Relaxed structures from a DFT study of the gas-phase ligand exchange Ti(CH3)2Cp2 + AlH3 → TiH(CH3)Cp2 + AlH2(CH3)

They can include metastable forms and fragments. Learned potentials proposed many of the starting structures.

A free molecule (12 C, 16 H and 1 Ti atoms, singlet), relaxed in ωB97X-D3(BJ):
29
pbc="F F F"
Ti 0.055 0.031 0.035
C 0.307 0.841 2
H 0.57 1.908 1.944
H 1.12 0.314 2.526
H -0.606 0.751 2.613
C 2.082 0.519 -0.444
H 2.347 0.247 -1.48
H 2.776 -0.007 0.229
H 2.246 1.602 -0.328
C -0.167 1.675 -1.689
H 0.687 1.925 -2.315
C -0.521 2.304 -0.477
H 0.031 3.107 0.008
C -1.685 1.674 0.026
H -2.194 1.92 0.957
C -2.048 0.649 -0.875
H -2.902 -0.018 -0.775
C -1.1 0.639 -1.932
H -1.101 -0.028 -2.793
C 0.877 -2.138 -0.549
H 1.665 -2.227 -1.295
C -0.511 -2.114 -0.804
H -0.985 -2.21 -1.779
C -1.182 -1.94 0.436
H -2.259 -1.89 0.585
C -0.202 -1.878 1.454
H -0.392 -1.743 2.517
C 1.067 -1.988 0.846
H 2.025 -1.927 1.358

A free molecule (11 C, 14 H and 1 Ti atoms, singlet), relaxed in ωB97X-D3(BJ):
26
pbc="F F F"
Ti 0.098 -0.033 0.251
C -1.121 0.91 1.73
H -0.542 1.622 2.339
H -1.612 0.197 2.409
H -1.918 1.481 1.215
C 1.774 1.638 0.37
H 2.278 1.821 1.318
C 2.183 0.708 -0.623
H 3.051 0.053 -0.562
C 1.247 0.754 -1.675
H 1.274 0.152 -2.582
C 0.233 1.682 -1.324
H -0.641 1.937 -1.924
C 0.583 2.251 -0.071
H 0.015 3.008 0.465
C -1.078 -1.274 -1.348
H -1.319 -0.826 -2.312
C -1.893 -1.25 -0.193
H -2.857 -0.75 -0.098
C -1.211 -1.935 0.838
H -1.555 -2.052 1.864
C 0.025 -2.396 0.326
H 0.773 -2.964 0.875
C 0.11 -1.985 -1.026
H 0.944 -2.181 -1.7
H 1.159 -0.569 1.437

The products' complex (1 Al, 12 C, 19 H and 1 Ti atoms, singlet), relaxed in ωB97X-D3(BJ):
33
pbc="F F F"
Ti 0.076 0.449 0.381
C -0.315 -1.368 1.408
H 0.386 -2.171 1.141
H -1.338 -1.726 1.231
H -0.207 -1.165 2.49
C 0.047 -2.97 -2.055
H 0.306 -3.387 -1.067
H -0.361 -3.802 -2.655
H 0.984 -2.658 -2.55
C -1.039 2.431 -0.127
H -0.656 3.087 -0.908
C -1.968 1.375 -0.314
H -2.423 1.079 -1.259
C -2.192 0.766 0.943
H -2.836 -0.092 1.118
C -1.412 1.449 1.909
H -1.349 1.203 2.969
C -0.706 2.483 1.251
H -0.02 3.188 1.718
C 2.098 1.272 1.166
H 2.143 1.889 2.063
C 1.95 1.739 -0.17
H 1.831 2.777 -0.475
C 1.966 0.619 -1.028
H 1.835 0.632 -2.109
C 2.135 -0.543 -0.229
H 2.129 -1.568 -0.595
C 2.238 -0.138 1.119
H 2.356 -0.798 1.977
Al -1.258 -1.497 -1.938
H -2.558 -1.691 -1.017
H -1.502 -0.611 -3.261
H -0.339 -0.254 -1.127

The reactants' complex (1 Al, 12 C, 19 H and 1 Ti atoms, singlet), relaxed in ωB97X-D3(BJ):
33
pbc="F F F"
Ti -0.042 -0.07 -0.517
C 0.505 0.517 1.502
H 0.895 1.542 1.512
H 1.25 -0.229 1.811
H -0.467 0.424 2.016
C 1.994 0.127 -1.13
H 2.126 -0.088 -2.203
H 2.637 -0.565 -0.568
H 2.347 1.154 -0.944
C -1.183 0.88 -2.331
H -1.337 0.308 -3.245
C -0.088 1.737 -2.066
H 0.757 1.918 -2.728
C -0.273 2.296 -0.785
H 0.417 2.968 -0.277
C -1.497 1.808 -0.261
H -1.913 2.046 0.718
C -2.064 0.94 -1.217
H -3.007 0.406 -1.118
C -1.047 -1.989 -1.444
H -1.631 -1.916 -2.36
C -1.546 -1.834 -0.122
H -2.578 -1.626 0.158
C -0.472 -2.041 0.775
H -0.524 -1.995 1.862
C 0.69 -2.29 0.012
H 1.69 -2.45 0.411
C 0.336 -2.263 -1.359
H 1.015 -2.407 -2.198
Al 0.739 0.668 3.83
H 0.2 -0.794 4.209
H 2.311 0.924 3.936
H -0.243 1.896 4.122
